Relaxed structures from a DFT study of Sb on Si's site in SiGe (F-43m)

They can include metastable forms and reference structures, such as a clean host or a free molecule. Learned potentials proposed many of the starting structures, and made any amorphous part.

A periodic cell (Ge128SbSi127, charge +1), relaxed in HSE06:
256
Lattice="-11.1025 11.1025 11.1025 11.1025 -11.1025 11.1025 11.1025 11.1025 -11.1025" pbc="T T T"
Si 9.713 9.718 -9.714
Si 9.71 6.945 -6.935
Si 6.939 9.716 -6.94
Ge 8.326 5.552 -5.551
Ge 8.334 11.101 -5.559
Ge 13.885 5.574 -5.528
Ge 11.104 8.33 -5.55
Si 9.71 4.167 -4.157
Si 15.268 4.165 -4.155
Si 6.938 6.939 -4.163
Si 9.716 9.717 -4.164
Si 6.952 12.493 -4.176
Si 4.167 15.27 -4.169
Si 12.487 6.952 -4.15
Ge 2.775 2.774 -2.776
Ge 8.325 2.774 -2.772
Ge 13.88 2.778 -2.769
Ge 5.553 5.547 -2.778
Ge 11.103 5.552 -2.772
Ge 8.331 8.324 -2.778
Ge 5.574 11.095 -2.798
Si 4.159 1.389 -1.384
Si 9.713 1.388 -1.385
Si 15.266 1.387 -1.385
Si 1.387 4.16 -1.388
Si 6.939 4.162 -1.386
Si 12.489 4.164 -1.385
Si 4.165 6.931 -1.39
Si 9.715 6.939 -1.386
Si 6.946 9.713 -1.39
Si 4.201 12.506 -1.426
Ge 2.896 10.982 -0.121
Ge 2.774 0.001 0.002
Ge 8.326 0 0.002
Ge 13.876 0.002 0.001
Ge 19.429 0.001 0.001
Ge 0.001 2.775 0.002
Ge 5.551 2.774 0
Ge 11.104 2.774 0.001
Ge 16.654 2.775 0.002
Ge 2.778 5.545 -0.002
Ge 8.334 5.544 -0.001
Ge 13.877 5.552 0.002
Ge 0.001 8.312 0.001
Ge 5.574 8.304 -0.007
Ge 11.103 8.327 0
Ge 8.333 11.1 -0.002
Ge 5.566 13.877 0.001
Ge 2.774 16.669 0.001
Si 4.164 -1.385 1.388
Si 9.718 -1.384 1.387
Si 15.262 -1.384 1.389
Si 1.387 1.388 1.388
Si 6.939 1.388 1.388
Si 12.49 1.388 1.388
Si 18.041 1.388 1.388
Si -1.389 4.16 1.388
Si 4.164 4.16 1.389
Si 9.718 4.16 1.389
Si 15.262 4.16 1.387
Si 1.387 6.926 1.388
Si 6.952 6.926 1.391
Si 12.49 6.939 1.388
Si 4.201 9.677 1.403
Si 9.717 9.714 1.389
Sb 1.387 12.49 1.388
Si 6.952 12.49 1.388
Si 4.201 15.304 1.373
Si 1.387 18.054 1.388
Ge 2.778 -2.769 2.778
Ge 8.334 -2.768 2.777
Ge 13.877 -2.776 2.774
Ge 19.428 -2.773 2.775
Ge 0.001 0.001 2.774
Ge 5.551 0.001 2.776
Ge 11.104 0.002 2.775
Ge 16.654 0 2.775
Ge -2.776 2.774 2.776
Ge 2.774 2.775 2.774
Ge 8.326 2.776 2.774
Ge 13.876 2.774 2.775
Ge -0.003 5.545 2.778
Ge 5.552 5.548 2.774
Ge 16.646 5.544 2.777
Ge 11.102 5.552 2.774
Ge 2.774 8.312 2.775
Ge 8.33 8.326 2.774
Ge 5.566 11.104 2.775
Ge 0.001 16.668 2.775
Ge -0.122 10.981 2.897
Ge 2.896 13.999 2.897
Si 4.165 -4.156 4.166
Si 9.716 -4.163 4.162
Si 15.264 -4.164 4.162
Si 1.387 -1.385 4.165
Si 6.939 -1.387 4.162
Si 12.489 -1.389 4.161
Si -1.385 1.389 4.16
Si 4.159 1.387 4.16
Si 9.713 1.387 4.161
Si 15.266 1.388 4.161
Si 1.388 4.16 4.165
Si 6.938 4.162 4.162
Si 12.49 4.164 4.161
Si -1.39 6.931 4.166
Si 4.167 6.933 4.168
Si 9.716 6.94 4.162
Si 1.403 9.677 4.202
Si 6.944 9.711 4.168
Si -1.427 12.506 4.202
Si 4.201 12.475 4.202
Si -4.17 15.27 4.168
Si 1.372 15.304 4.202
Ge 11.104 -2.777 5.548
Ge 16.656 -2.778 5.547
Ge 8.325 0.001 5.548
Ge 13.88 -0.002 5.545
Ge 5.543 2.777 5.544
Ge 11.1 2.778 5.545
Ge 16.654 2.774 5.548
Ge 8.324 5.554 5.547
Ge 13.876 5.552 5.548
Ge 11.101 8.334 5.544
Ge 8.331 -5.549 5.554
Ge 5.553 -2.771 5.554
Ge 2.775 0.001 5.552
Ge 0 2.774 5.552
Ge -2.779 5.547 5.554
Ge 2.774 5.548 5.553
Ge -0.008 8.304 5.574
Ge 5.551 8.327 5.552
Ge -2.799 11.095 5.574
Ge 2.774 11.104 5.566
Ge 8.33 11.104 5.553
Ge 0.001 13.877 5.566
Ge 5.574 13.886 5.575
Si 9.716 -6.941 6.94
Si 15.264 -6.94 6.939
Si 6.938 -4.164 6.939
Si 12.487 -4.177 6.926
Si 4.161 -1.387 6.94
Si 9.71 -1.392 6.933
Si 15.268 -1.39 6.931
Si 1.387 1.388 6.939
Si 6.925 1.385 6.926
Si 12.49 1.388 6.926
Si -1.387 4.162 6.94
Si 4.162 4.162 6.939
Si 9.712 4.166 6.932
Si -4.164 6.939 6.939
Si 6.939 6.939 6.94
Si 12.492 6.952 6.926
Si -6.941 9.716 6.94
Si -1.39 9.713 6.947
Si 4.167 9.711 6.945
Si 9.716 9.716 6.939
Si 1.39 6.926 6.953
Si -4.177 12.493 6.953
Si 1.387 12.49 6.952
Si 6.952 12.488 6.953
Ge 8.334 -8.326 8.335
Ge 11.103 -5.555 8.326
Ge 5.553 -5.549 8.332
Ge 2.776 -2.768 8.335
Ge 8.326 -2.776 8.327
Ge 13.885 -2.798 8.304
Ge 0.001 0 8.327
Ge 5.548 0.001 8.326
Ge 11.103 0.001 8.312
Ge -2.773 2.774 8.326
Ge 2.774 2.776 8.327
Ge 8.304 2.783 8.304
Ge 13.877 2.775 8.312
Ge -0.002 5.544 8.335
Ge -5.551 5.552 8.327
Ge 5.546 5.554 8.325
Ge 11.095 5.574 8.304
Ge -2.779 8.324 8.332
Ge 2.774 8.326 8.33
Ge 8.324 8.331 8.325
Ge -5.559 11.101 8.335
Ge -0.003 11.1 8.334
Ge 5.552 11.104 8.33
Si 9.718 -9.716 9.719
Si 6.939 -6.941 9.716
Si 4.161 -4.163 9.716
Si 9.71 -4.169 9.711
Si 1.386 -1.384 9.719
Si 6.933 -1.392 9.711
Si 12.474 -1.426 9.677
Si -1.385 1.388 9.714
Si 4.16 1.387 9.714
Si 9.676 1.372 9.677
Si -4.158 4.167 9.711
Si 1.388 4.16 9.719
Si 6.931 4.166 9.713
Si 12.505 4.202 9.677
Si -6.935 6.945 9.711
Si -1.387 6.939 9.716
Si 4.162 6.94 9.717
Si 9.712 6.947 9.713
Si -9.715 9.718 9.714
Si -4.164 9.717 9.716
Si 1.388 9.714 9.718
Si 6.938 9.716 9.717
Ge 10.981 2.897 10.982
Ge 8.325 -5.554 11.104
Ge 5.548 -2.777 11.104
Ge 2.774 0.002 11.104
Ge 8.312 0.001 11.104
Ge 0 2.774 11.104
Ge 5.544 2.778 11.1
Ge -2.773 5.552 11.104
Ge 2.774 5.552 11.103
Ge 8.304 5.574 11.095
Ge -5.551 8.33 11.104
Ge 0 8.327 11.104
Ge 5.543 8.334 11.102
Ge 11.1 8.333 11.1
Si 6.925 -4.177 12.488
Si 4.16 -1.389 12.49
Si 9.676 -1.426 12.475
Si 1.387 1.388 12.491
Si 6.926 1.388 12.491
Si -1.385 4.164 12.49
Si 4.16 4.164 12.491
Si 9.676 4.201 12.506
Si 1.387 6.939 12.491
Si -4.151 6.952 12.488
Si 6.926 6.952 12.493
Ge 2.774 -2.776 13.878
Ge 8.303 -2.799 13.886
Ge 0 0.002 13.877
Ge 5.544 -0.002 13.881
Ge -2.77 2.778 13.881
Ge 2.774 2.774 13.877
Ge 8.312 2.775 13.877
Ge -5.529 5.574 13.886
Ge 0.001 5.552 13.878
Ge 5.548 5.552 13.877
Si 6.938 -6.94 15.264
Si 4.162 -4.164 15.264
Si 1.388 -1.384 15.262
Si 6.931 -1.39 15.268
Si -1.385 1.387 15.267
Si 4.16 1.388 15.267
Si -4.156 4.166 15.268
Si 1.386 4.16 15.262
Ge 2.776 5.544 16.646
Ge 5.546 -2.778 16.657
Ge 2.774 0 16.654
Ge 0.001 2.775 16.654
Ge 5.548 2.774 16.655
Si 1.387 1.388 18.042
Ge 2.774 -2.772 19.429
Ge 0 0.001 19.429

A periodic cell (Ge128SbSi127, charge +1), relaxed in DD-r2SCAN (7.7% exact exchange):
256
Lattice="-11.077 11.077 11.077 11.077 -11.077 11.077 11.077 11.077 -11.077" pbc="T T T"
Si 9.691 9.695 -9.692
Si 9.688 6.929 -6.919
Si 6.923 9.694 -6.924
Ge 8.307 5.539 -5.538
Ge 13.853 5.562 -5.515
Ge 11.078 8.311 -5.537
Ge 8.315 11.076 -5.546
Si 6.922 6.924 -4.153
Si 9.693 9.694 -4.154
Si 6.936 12.464 -4.167
Si 9.688 4.158 -4.148
Si 15.232 4.156 -4.146
Si 12.458 6.936 -4.14
Ge 2.768 2.768 -2.769
Ge 8.306 2.768 -2.766
Ge 13.848 2.772 -2.763
Ge 5.541 5.534 -2.772
Ge 11.078 5.54 -2.766
Ge 8.312 8.305 -2.772
Ge 5.561 11.07 -2.792
Si 4.149 1.385 -1.381
Si 9.691 1.385 -1.382
Si 15.231 1.384 -1.382
Si 1.383 4.151 -1.385
Si 6.923 4.153 -1.383
Si 12.461 4.155 -1.382
Si 4.155 6.915 -1.387
Si 9.693 6.923 -1.383
Si 6.931 9.69 -1.387
Si 4.192 12.477 -1.423
Ge 2.89 10.955 -0.122
Ge 2.767 0.001 0.002
Ge 8.307 0 0.001
Ge 13.844 0.002 0.001
Ge 19.384 0.001 0
Ge 0.001 2.768 0.002
Ge 5.538 2.768 0
Ge 11.078 2.768 0.001
Ge 16.615 2.769 0.002
Ge 2.771 5.532 -0.002
Ge 8.315 5.531 -0.001
Ge 13.845 5.539 0.002
Ge 0 8.293 0.001
Ge 5.561 8.285 -0.007
Ge 11.078 8.308 0
Ge 8.313 11.075 -0.002
Ge 5.552 13.845 0.001
Ge 2.768 16.63 0.001
Si 4.154 -1.382 1.384
Si 9.696 -1.381 1.384
Si 15.227 -1.381 1.386
Si 1.384 1.385 1.385
Si 6.923 1.385 1.385
Si 12.461 1.385 1.385
Si 18 1.385 1.385
Si -1.386 4.151 1.384
Si 4.154 4.151 1.385
Si 9.696 4.15 1.386
Si 15.226 4.15 1.384
Si 1.384 6.91 1.385
Si 6.936 6.91 1.387
Si 12.461 6.923 1.385
Si 4.192 9.654 1.4
Si 9.695 9.692 1.385
Sb 1.384 12.462 1.385
Si 6.935 12.462 1.385
Si 4.192 15.269 1.37
Si 1.384 18.013 1.385
Ge 2.771 -2.763 2.772
Ge 8.315 -2.762 2.77
Ge 13.845 -2.769 2.768
Ge 19.383 -2.766 2.768
Ge 0.001 0.001 2.768
Ge 5.538 0.001 2.769
Ge 11.078 0.002 2.768
Ge 16.615 0 2.768
Ge -2.77 2.768 2.769
Ge 2.767 2.768 2.768
Ge 8.307 2.769 2.768
Ge 13.844 2.768 2.768
Ge -0.003 5.532 2.772
Ge 5.539 5.535 2.768
Ge 11.077 5.539 2.768
Ge 16.607 5.531 2.77
Ge 2.768 8.293 2.769
Ge 8.31 8.307 2.768
Ge 5.552 11.078 2.768
Ge 0 16.63 2.768
Ge -0.122 10.955 2.891
Ge 2.89 13.968 2.891
Si 9.693 -4.154 4.152
Si 15.228 -4.154 4.153
Si 4.155 -4.146 4.156
Si 1.383 -1.382 4.155
Si 6.923 -1.383 4.152
Si 12.46 -1.386 4.151
Si -1.381 1.385 4.15
Si 4.15 1.384 4.15
Si 9.691 1.384 4.151
Si 15.231 1.385 4.151
Si 1.385 4.151 4.155
Si 6.922 4.152 4.153
Si 12.462 4.155 4.151
Si 17.999 4.153 4.152
Si -1.387 6.915 4.156
Si 4.157 6.917 4.158
Si 9.694 6.924 4.153
Si 15.229 6.923 4.152
Si 1.399 9.654 4.193
Si 6.928 9.688 4.158
Si 4.192 12.446 4.193
Si -1.424 12.477 4.193
Si 1.369 15.269 4.193
Ge 8.312 -5.536 5.541
Ge 5.541 -2.765 5.541
Ge 11.078 -2.77 5.535
Ge 16.618 -2.772 5.534
Ge 2.768 0.001 5.539
Ge 8.306 0.001 5.535
Ge 13.848 -0.002 5.532
Ge 0 2.768 5.539
Ge 5.53 2.77 5.531
Ge 11.074 2.772 5.532
Ge 16.616 2.768 5.535
Ge -2.772 5.534 5.541
Ge 2.767 5.535 5.54
Ge 8.305 5.541 5.534
Ge 13.844 5.54 5.535
Ge 5.538 8.307 5.539
Ge 11.075 8.315 5.531
Ge 8.31 11.078 5.54
Ge -0.008 8.285 5.562
Ge -2.793 11.07 5.562
Ge 2.768 11.078 5.553
Ge 0 13.845 5.553
Ge 5.561 13.854 5.562
Si 9.693 -6.925 6.924
Si 15.228 -6.924 6.923
Si 6.922 -4.154 6.923
Si 12.458 -4.167 6.91
Si 4.151 -1.383 6.924
Si 9.688 -1.389 6.917
Si 15.232 -1.387 6.915
Si 1.384 1.385 6.923
Si 6.909 1.382 6.91
Si 12.461 1.385 6.911
Si -1.383 4.153 6.924
Si 4.152 4.152 6.923
Si 9.69 4.156 6.915
Si 15.234 4.158 6.917
Si -4.154 6.924 6.923
Si 1.387 6.91 6.937
Si 6.923 6.923 6.924
Si 12.464 6.936 6.91
Si -6.925 9.694 6.924
Si -1.387 9.69 6.931
Si 4.157 9.688 6.929
Si 9.694 9.694 6.923
Si -4.168 12.464 6.937
Si 1.384 12.462 6.936
Si 6.936 12.459 6.937
Ge 8.315 -8.307 8.315
Ge 5.54 -5.536 8.313
Ge 11.078 -5.542 8.307
Ge 2.77 -2.762 8.315
Ge 8.307 -2.77 8.307
Ge 13.853 -2.792 8.285
Ge 0.001 0 8.308
Ge 5.535 0.001 8.307
Ge 11.077 0.001 8.294
Ge -2.767 2.768 8.307
Ge 2.767 2.769 8.308
Ge 8.284 2.777 8.285
Ge 13.845 2.768 8.293
Ge -5.539 5.539 8.307
Ge -0.002 5.531 8.315
Ge 5.533 5.541 8.305
Ge 11.069 5.561 8.285
Ge -2.772 8.305 8.313
Ge 2.767 8.307 8.311
Ge 8.305 8.312 8.305
Ge -5.547 11.076 8.315
Ge -0.003 11.075 8.314
Ge 5.539 11.078 8.311
Si 9.696 -9.693 9.696
Si 6.923 -6.925 9.694
Si 4.151 -4.153 9.694
Si 9.688 -4.16 9.688
Si 1.383 -1.381 9.696
Si 6.917 -1.389 9.688
Si 12.446 -1.423 9.654
Si -1.382 1.385 9.692
Si 4.15 1.384 9.692
Si 9.653 1.369 9.654
Si -4.149 4.158 9.688
Si 1.385 4.15 9.696
Si 6.915 4.156 9.69
Si 12.476 4.192 9.654
Si -6.92 6.929 9.688
Si -1.383 6.923 9.694
Si 4.152 6.924 9.694
Si 9.69 6.931 9.69
Si -9.692 9.695 9.692
Si -4.155 9.694 9.694
Si 1.385 9.692 9.695
Si 6.922 9.694 9.694
Ge 10.955 2.891 10.956
Ge 8.306 -5.542 11.079
Ge 5.535 -2.77 11.079
Ge 2.768 0.002 11.079
Ge 8.293 0.001 11.078
Ge 0 2.768 11.079
Ge 5.532 2.772 11.075
Ge -2.767 5.54 11.079
Ge 2.767 5.539 11.077
Ge 8.284 5.561 11.07
Ge -5.538 8.311 11.079
Ge 0 8.308 11.078
Ge 5.53 8.315 11.076
Ge 11.074 8.314 11.075
Si 9.653 -1.423 12.447
Si 6.909 -4.167 12.459
Si 4.15 -1.385 12.461
Si 1.384 1.385 12.462
Si 6.91 1.385 12.462
Si -1.382 4.155 12.461
Si 4.15 4.155 12.462
Si 9.653 4.192 12.477
Si -4.141 6.936 12.459
Si 1.384 6.923 12.462
Si 6.909 6.936 12.464
Ge 2.767 -2.769 13.846
Ge 0 0.002 13.845
Ge 5.532 -0.002 13.849
Ge -2.764 2.772 13.849
Ge 2.768 2.768 13.845
Ge 8.293 2.768 13.845
Ge 0.001 5.539 13.846
Ge 5.535 5.54 13.845
Ge 8.284 -2.792 13.854
Ge -5.516 5.561 13.854
Si 1.385 -1.381 15.227
Si 6.915 -1.387 15.233
Si -1.382 1.384 15.232
Si 4.15 1.385 15.232
Si -4.147 4.156 15.233
Si 1.383 4.15 15.227
Si 6.917 4.158 15.235
Ge 5.533 -2.772 16.618
Ge 2.767 0 16.616
Ge 0.001 2.769 16.616
Ge 5.535 2.768 16.617
Ge 2.77 5.531 16.608
Si 1.384 1.385 18
Ge 2.767 -2.766 19.384
Ge 0 0.001 19.385

A periodic cell (Ge128SbSi127, charge +1), relaxed in r2SCAN:
256
Lattice="-11.0935 11.0935 11.0935 11.0935 -11.0935 11.0935 11.0935 11.0935 -11.0935" pbc="T T T"
Si 9.705 9.71 -9.706
Si 9.702 6.939 -6.929
Si 6.933 9.709 -6.934
Ge 8.327 11.092 -5.554
Ge 8.319 5.547 -5.546
Ge 13.874 5.57 -5.523
Ge 11.094 8.323 -5.546
Si 9.702 4.164 -4.154
Si 15.255 4.162 -4.152
Si 6.932 6.934 -4.159
Si 9.707 9.709 -4.16
Si 6.946 12.483 -4.173
Si 12.477 6.947 -4.146
Ge 2.772 2.772 -2.773
Ge 8.318 2.772 -2.77
Ge 13.869 2.776 -2.767
Ge 5.549 5.542 -2.776
Ge 11.094 5.548 -2.77
Ge 8.324 8.317 -2.776
Ge 5.569 11.086 -2.797
Si 4.156 1.388 -1.383
Si 9.705 1.387 -1.384
Si 15.254 1.386 -1.384
Si 1.386 4.157 -1.387
Si 6.933 4.159 -1.385
Si 12.479 4.161 -1.384
Si 4.162 6.925 -1.389
Si 9.707 6.933 -1.385
Si 6.941 9.705 -1.389
Si 4.198 12.495 -1.425
Ge 2.896 10.97 -0.123
Ge 2.771 0.001 0.002
Ge 8.319 0 0.002
Ge 13.865 0.002 0.001
Ge 19.413 0.001 0
Ge 0.001 2.772 0.002
Ge 5.546 2.772 0
Ge 11.094 2.772 0.001
Ge 16.64 2.773 0.002
Ge 2.775 5.54 -0.002
Ge 8.327 5.539 -0.001
Ge 13.866 5.547 0.002
Ge 0 8.306 0.001
Ge 5.569 8.297 -0.007
Ge 11.094 8.32 0
Ge 8.326 11.091 -0.002
Ge 5.561 13.866 0.001
Ge 2.772 16.655 0.001
Si 4.16 -1.384 1.386
Si 9.71 -1.383 1.386
Si 15.249 -1.383 1.388
Si 1.386 1.387 1.387
Si 6.933 1.387 1.387
Si 12.48 1.387 1.387
Si 18.026 1.387 1.387
Si -1.388 4.157 1.386
Si 4.16 4.157 1.387
Si 9.71 4.156 1.388
Si 15.249 4.156 1.386
Si 1.386 6.921 1.387
Si 6.946 6.92 1.39
Si 12.48 6.933 1.387
Si 4.198 9.668 1.402
Si 9.709 9.706 1.387
Sb 1.386 12.48 1.387
Si 6.946 12.48 1.387
Si 4.198 15.292 1.372
Si 1.386 18.04 1.387
Ge 2.775 -2.767 2.776
Ge 8.327 -2.766 2.775
Ge 13.866 -2.774 2.772
Ge 19.412 -2.77 2.772
Ge 0.001 0.001 2.772
Ge 5.546 0.001 2.773
Ge 11.094 0.002 2.773
Ge 16.64 0 2.772
Ge -2.774 2.772 2.773
Ge 2.771 2.772 2.772
Ge 8.319 2.773 2.772
Ge 13.865 2.772 2.773
Ge -0.003 5.54 2.776
Ge 5.547 5.543 2.772
Ge 11.093 5.547 2.772
Ge 16.632 5.539 2.775
Ge 2.772 8.306 2.773
Ge 8.323 8.319 2.772
Ge 5.561 11.094 2.773
Ge 0 16.655 2.773
Ge -0.124 10.97 2.897
Ge 2.896 13.99 2.897
Si 4.162 -4.152 4.162
Si 9.707 -4.16 4.158
Si 15.251 -4.16 4.159
Si 1.386 -1.384 4.161
Si 6.933 -1.385 4.158
Si 12.479 -1.388 4.157
Si -1.383 1.388 4.156
Si 4.156 1.386 4.156
Si 9.705 1.386 4.157
Si 15.254 1.387 4.157
Si 1.387 4.157 4.161
Si 6.932 4.158 4.159
Si 12.48 4.161 4.157
Si 18.026 4.159 4.158
Si -1.389 6.925 4.162
Si 4.164 6.927 4.164
Si 9.708 6.934 4.159
Si 15.252 6.933 4.158
Si 1.401 9.668 4.199
Si 6.939 9.703 4.164
Si -1.426 12.495 4.199
Si 4.198 12.465 4.199
Si 1.371 15.292 4.199
Ge 8.324 -5.544 5.55
Ge 5.549 -2.769 5.55
Ge 11.094 -2.774 5.544
Ge 16.642 -2.776 5.542
Ge 2.772 0.001 5.547
Ge 8.318 0.001 5.544
Ge 13.869 -0.002 5.541
Ge 0 2.772 5.547
Ge 5.539 2.774 5.539
Ge 11.091 2.776 5.541
Ge 16.641 2.772 5.544
Ge -2.777 5.542 5.55
Ge 2.771 5.543 5.548
Ge 8.317 5.549 5.542
Ge 13.865 5.548 5.544
Ge 5.547 8.32 5.547
Ge 11.092 8.328 5.539
Ge 8.323 11.095 5.548
Ge -0.008 8.297 5.57
Ge -2.797 11.086 5.57
Ge 2.772 11.094 5.561
Ge 0 13.866 5.561
Ge 5.569 13.874 5.57
Si 9.707 -6.935 6.934
Si 15.251 -6.935 6.933
Si 6.932 -4.161 6.933
Si 12.477 -4.174 6.92
Si 4.158 -1.385 6.934
Si 9.702 -1.391 6.928
Si 15.255 -1.389 6.925
Si 1.386 1.387 6.934
Si 6.919 1.384 6.92
Si 12.48 1.387 6.921
Si -1.385 4.159 6.934
Si 4.158 4.158 6.933
Si 9.704 4.162 6.925
Si 15.257 4.164 6.928
Si -4.16 6.934 6.933
Si 1.389 6.92 6.947
Si 6.933 6.933 6.934
Si 12.482 6.947 6.92
Si -6.935 9.709 6.934
Si -1.389 9.705 6.942
Si 4.164 9.703 6.94
Si 9.708 9.708 6.933
Si -4.174 12.483 6.947
Si 1.386 12.48 6.946
Si 6.946 12.477 6.947
Ge 8.327 -8.319 8.328
Ge 11.094 -5.55 8.319
Ge 5.549 -5.544 8.325
Ge 2.774 -2.766 8.328
Ge 8.319 -2.774 8.32
Ge 13.874 -2.797 8.297
Ge 0.001 0 8.32
Ge 5.543 0.001 8.319
Ge 11.094 0.001 8.306
Ge -2.771 2.772 8.319
Ge 2.771 2.773 8.32
Ge 8.296 2.781 8.297
Ge 13.865 2.772 8.306
Ge -5.547 5.547 8.32
Ge -0.002 5.539 8.328
Ge 5.541 5.549 8.318
Ge 11.085 5.57 8.297
Ge -2.777 8.317 8.325
Ge 2.771 8.319 8.324
Ge 8.317 8.325 8.318
Ge -5.555 11.092 8.328
Ge -0.003 11.091 8.327
Ge 5.547 11.095 8.324
Si 9.71 -9.708 9.711
Si 6.933 -6.935 9.708
Si 4.158 -4.16 9.708
Si 9.702 -4.166 9.703
Si 1.385 -1.383 9.711
Si 6.927 -1.391 9.703
Si 12.464 -1.426 9.668
Si -1.384 1.387 9.706
Si 4.156 1.386 9.706
Si 9.667 1.371 9.668
Si -4.155 4.164 9.703
Si 1.387 4.156 9.711
Si 6.925 4.162 9.705
Si 12.495 4.199 9.668
Si -6.93 6.939 9.703
Si -1.385 6.933 9.708
Si 4.158 6.934 9.709
Si 9.704 6.941 9.705
Si -9.707 9.71 9.706
Si -4.161 9.709 9.708
Si 1.387 9.706 9.71
Si 6.932 9.708 9.709
Ge 10.97 2.897 10.97
Ge 8.318 -5.55 11.095
Ge 5.543 -2.774 11.095
Ge 2.772 0.002 11.095
Ge 8.305 0.001 11.095
Ge 0 2.772 11.095
Ge 5.54 2.776 11.091
Ge -2.771 5.548 11.095
Ge 2.771 5.547 11.094
Ge 8.296 5.57 11.086
Ge -5.546 8.323 11.095
Ge 0 8.32 11.095
Ge 5.539 8.328 11.093
Ge 11.091 8.326 11.091
Si 6.919 -4.174 12.478
Si 4.156 -1.388 12.48
Si 9.667 -1.426 12.465
Si 1.386 1.387 12.48
Si 6.92 1.387 12.48
Si -1.384 4.161 12.48
Si 4.156 4.161 12.481
Si 9.667 4.199 12.495
Si -4.147 6.947 12.478
Si 1.386 6.933 12.48
Si 6.919 6.947 12.483
Ge 2.771 -2.774 13.867
Ge 8.296 -2.797 13.874
Ge 0 0.002 13.865
Ge 5.54 -0.002 13.869
Ge -2.768 2.776 13.869
Ge 2.772 2.772 13.865
Ge 8.305 2.772 13.866
Ge 0.001 5.547 13.867
Ge 5.543 5.548 13.866
Ge -5.524 5.57 13.874
Si 1.387 -1.383 15.25
Si 1.385 4.156 15.25
Si 6.925 -1.389 15.256
Si -1.384 1.386 15.255
Si 4.156 1.387 15.255
Si -4.153 4.162 15.256
Si 6.927 4.164 15.258
Ge 5.541 -2.776 16.643
Ge 2.771 0 16.641
Ge 0.001 2.773 16.641
Ge 5.543 2.772 16.641
Ge 2.774 5.539 16.633
Si 1.386 1.387 18.027
Ge 2.771 -2.77 19.413
Ge 0 0.001 19.414
